Relaxed crystal structures

Rb3YO3 (C2/m), relaxed in r2SCAN+rVV10:
{"group": "C2/m", "cell": {"a": 7.674, "b": 12.097, "c": 7.109, "beta": 99.07}, "sites": [["Rb", "4g", 0, 0.2009, 0], ["Rb", "4h", 0, 0.2572, 0.5], ["Rb", "4i", 0.3599, 0, 0.1374], ["Y", "4i", 0.1824, 0, 0.6466], ["O", "4i", 0.0973, 0, 0.3365], ["O", "8j", 0.1872, 0.3586, 0.2322]]}

Rb3TlO3 (C2/m), relaxed in r2SCAN+rVV10:
{"group": "C2/m", "cell": {"a": 7.749, "b": 11.783, "c": 6.891, "beta": 100.22}, "sites": [["Rb", "4g", 0, 0.1863, 0], ["Rb", "4h", 0, 0.253, 0.5], ["Rb", "4i", 0.3668, 0, 0.1454], ["Tl", "4i", 0.1919, 0, 0.642], ["O", "4i", 0.09, 0, 0.3214], ["O", "8j", 0.1882, 0.3513, 0.2246]]}

Rb2Cd2O3 (P21/c), relaxed in r2SCAN+rVV10:
{"group": "P2_1/c", "cell": {"a": 6.417, "b": 6.771, "c": 6.81, "beta": 115.63}, "sites": [["Rb", "4e", 0.3178, 0.6448, 0.0759], ["Cd", "4e", 0.1673, 0.1229, 0.9288], ["O", "4e", 0.0985, 0.1186, 0.2212], ["O", "2b", 0.5, 0, 0]]}

Rb4Tl4SrO5 (I4/mmm), relaxed in r2SCAN+rVV10:
{"group": "I4/mmm", "cell": {"a": 11.4, "c": 5.76}, "sites": [["Sr", "2a", 0, 0, 0], ["O", "2b", 0, 0, 0.5], ["O", "8h", 0.1526, 0.1526, 0], ["Rb", "8h", 0.3312, 0.3312, 0], ["Tl", "8i", 0.2901, 0, 0]]}

Rb4Tl4CaO5 (C2/m), relaxed in r2SCAN+rVV10:
{"group": "C2/m", "cell": {"a": 21.752, "b": 3.461, "c": 8.706, "beta": 92.76}, "sites": [["Ca", "2a", 0, 0, 0], ["O", "4i", 0.0423, 0.5, 0.1484], ["Rb", "4i", 0.1092, 0, 0.344], ["Tl", "4i", 0.2263, 0, 0.66], ["O", "4i", 0.2721, 0.5, 0.8019], ["Rb", "4i", 0.3314, 0, -0.0033], ["Tl", "4i", 0.4598, 0, 0.3209], ["O", "2c", 0, 0, 0.5]]}

Rb4Tl4ZnO5 (I-4), relaxed in r2SCAN+rVV10:
{"group": "I-4", "cell": {"a": 9.569, "c": 7.594}, "sites": [["Zn", "2c", 0, 0.5, 0.25], ["O", "2a", 0, 0, 0], ["O", "8g", 0.1667, 0.3782, 0.1995], ["Tl", "8g", 0.0556, 0.1787, 0.3312], ["Rb", "8g", 0.0888, 0.251, 0.8842]]}

Rb6Tl8O6Te (R-3), relaxed in r2SCAN+rVV10:
{"group": "R-3", "cell": {"a": 9.948, "c": 20.3}, "sites": [["Te", "3b", 0, 0, 0.5], ["Tl", "6c", 0, 0, 0.2346], ["Tl", "18f", 0.2326, 0.2102, 0.1005], ["Rb", "18f", 0.3794, 0.9586, 0.0718], ["O", "18f", 0.1829, 0.9904, 0.1634]]}

Rb6Tl8O6Te (R-3), relaxed in r2SCAN+rVV10:
{"group": "R-3", "cell": {"a": 9.81, "c": 23.083}, "sites": [["Te", "3a", 0, 0, 0], ["Tl", "6c", 0, 0, 0.213], ["Tl", "18f", 0.2413, 0.2312, 0.1047], ["Rb", "18f", 0.3713, 0.9746, 0.0685], ["O", "18f", 0.1851, 0.9959, 0.1499]]}

Rb4Tl4ZnTe5 (I-4), relaxed in r2SCAN+rVV10:
{"group": "I-4", "cell": {"a": 11.92, "c": 8.32}, "sites": [["Zn", "2c", 0, 0.5, 0.25], ["Te", "2a", 0, 0, 0], ["Te", "8g", 0.1567, 0.3953, 0.0738], ["Tl", "8g", 0.0873, 0.1869, 0.2771], ["Rb", "8g", 0.0874, 0.2323, 0.7326]]}

Rb4Tl4BaO5 (I4/m), relaxed in r2SCAN+rVV10:
{"group": "I4/m", "cell": {"a": 11.604, "c": 5.281}, "sites": [["Rb", "8h", 0.3277, 0.3365, 0], ["Tl", "8h", 0.0174, 0.6488, 0], ["Ba", "2a", 0, 0, 0], ["O", "2b", 0, 0, 0.5], ["O", "8h", 0.1029, 0.2175, 0]]}

Rb2Sr2Te3 (I213), relaxed in r2SCAN+rVV10:
{"group": "I2_13", "cell": {"a": 10.186}, "sites": [["Sr", "8a", 0.0701, 0.0701, 0.0701], ["Rb", "8a", 0.3348, 0.3348, 0.3348], ["Te", "12b", 0.3488, 0, 0.25]]}
